Relaxed surfaces of Zr4ZnGa10Al (P4mm)

Miller indices refer to the conventional cell with roughly a = 4.0 Å, c = 17.2 Å. A slab's termination, or an adsorbate's site, needn't be the most stable one. Unless it was free, the lattice is the bulk crystal's, which may come from another functional.

A (214) slab (7 Al, 70 Ga, 7 Zn and 28 Zr atoms), relaxed in PBEsol with the first 48 atoms held:
112
Lattice="8.8248 0 0 3.5299 18.5194 0 0 0 25.7085" pbc="T T F"
Ga 5.295 4.435 10.82
Ga 3.53 6.819 10.791
Ga 1.765 9.119 10.798
Zn 8.825 11.371 10.823
Ga 7.06 13.632 10.846
Zr 5.295 16.147 10.763
Ga 3.53 18.342 10.813
Zr 7.06 2.017 10.862
Ga 2.647 0.159 11.629
Al 0.882 2.474 11.629
Ga 7.942 4.772 11.636
Zr 6.177 7.217 11.582
Ga 4.412 9.455 11.614
Zr 2.647 11.605 11.682
Ga 9.707 13.968 11.662
Ga 7.942 16.279 11.663
Ga 5.295 0.495 12.445
Ga 8.825 7.492 12.423
Ga 7.06 9.791 12.429
Zr 10.59 16.82 12.395
Zr 3.53 2.69 12.494
Ga 1.765 5.108 12.451
Zn 5.295 12.044 12.455
Ga 3.53 14.305 12.478
Zr 2.647 7.89 13.213
Ga 9.707 10.128 13.245
Ga 7.942 0.831 13.26
Al 6.177 3.146 13.26
Ga 4.412 5.445 13.267
Zr 7.942 12.278 13.313
Ga 6.177 14.641 13.293
Ga 4.412 16.952 13.295
Zr 7.06 17.492 14.027
Ga 1.765 1.168 14.076
Zr 8.825 3.363 14.126
Ga 7.06 5.781 14.083
Ga 5.295 8.165 14.055
Ga 3.53 10.464 14.061
Zn 10.59 12.717 14.087
Ga 8.825 14.977 14.109
Zr 7.942 8.563 14.845
Ga 4.412 1.504 14.892
Al 2.647 3.819 14.892
Ga 9.707 6.117 14.899
Ga 6.177 10.801 14.877
Zr 4.412 12.95 14.945
Ga 11.472 15.314 14.925
Ga 9.707 17.625 14.927
Ga 10.599 17.007 7.458
Ga 3.58 2.905 7.623
Ga 8.694 7.876 7.571
Zn 7.058 9.918 7.602
Zr 5.235 0.651 7.699
Zr 3.464 14.715 7.728
Ga 1.79 4.692 7.819
Ga 4.99 12.381 7.81
Ga 4.379 17.319 8.135
Al 7.974 1.002 8.169
Ga 2.704 8.158 8.22
Ga 6.22 14.854 8.254
Ga 6.091 3.391 8.433
Zr 4.317 5.786 8.457
Zr 9.69 10.267 8.478
Ga 7.929 12.637 8.522
Ga 7.08 6.065 8.84
Ga 5.341 8.347 8.868
Ga 6.992 17.53 8.926
Zn 3.586 10.52 8.962
Zr 1.784 1.284 9.228
Ga 8.753 3.634 9.201
Ga 10.619 12.951 9.22
Zr 8.856 15.423 9.158
Zr 9.719 6.523 9.901
Ga 7.953 8.749 10.037
Zr 6.172 10.895 10.031
Ga 11.47 15.779 10.009
Ga 9.696 17.993 9.959
Al 4.403 1.721 10.054
Ga 2.723 4.04 10.152
Ga 4.4 13.4 10.165
Ga 3.454 6.507 15.571
Ga 1.774 8.901 15.623
Ga 5.407 15.572 15.594
Ga 7.038 1.863 15.656
Ga 8.837 11.16 15.715
Zr 3.555 18.196 15.65
Zr 5.265 4.066 15.833
Zn 7.057 13.214 15.762
Ga 6.272 6.927 16.474
Zr 4.396 9.277 16.46
Ga 7.925 16.053 16.492
Zr 9.651 13.685 16.632
Ga 0.816 2.274 16.834
Al 7.906 4.566 16.821
Ga 2.719 11.604 16.821
Ga 6.133 18.413 16.769
Zr 5.29 0.283 17.181
Zr 1.881 4.802 17.314
Ga 8.902 7.132 17.254
Ga 10.706 16.359 17.281
Ga 3.441 2.433 17.473
Zn 3.51 14.125 17.522
Ga 6.989 9.602 17.551
Ga 5.31 11.833 17.566
Al 4.425 5.947 17.924
Zr 9.726 9.902 17.945
Ga 4.572 16.539 17.873
Zr 6.317 14.376 18.047
Ga 7.868 0.71 18.072
Ga 6.214 2.771 18.116
Ga 2.568 7.664 18.062
Ga 7.915 12.088 18.245
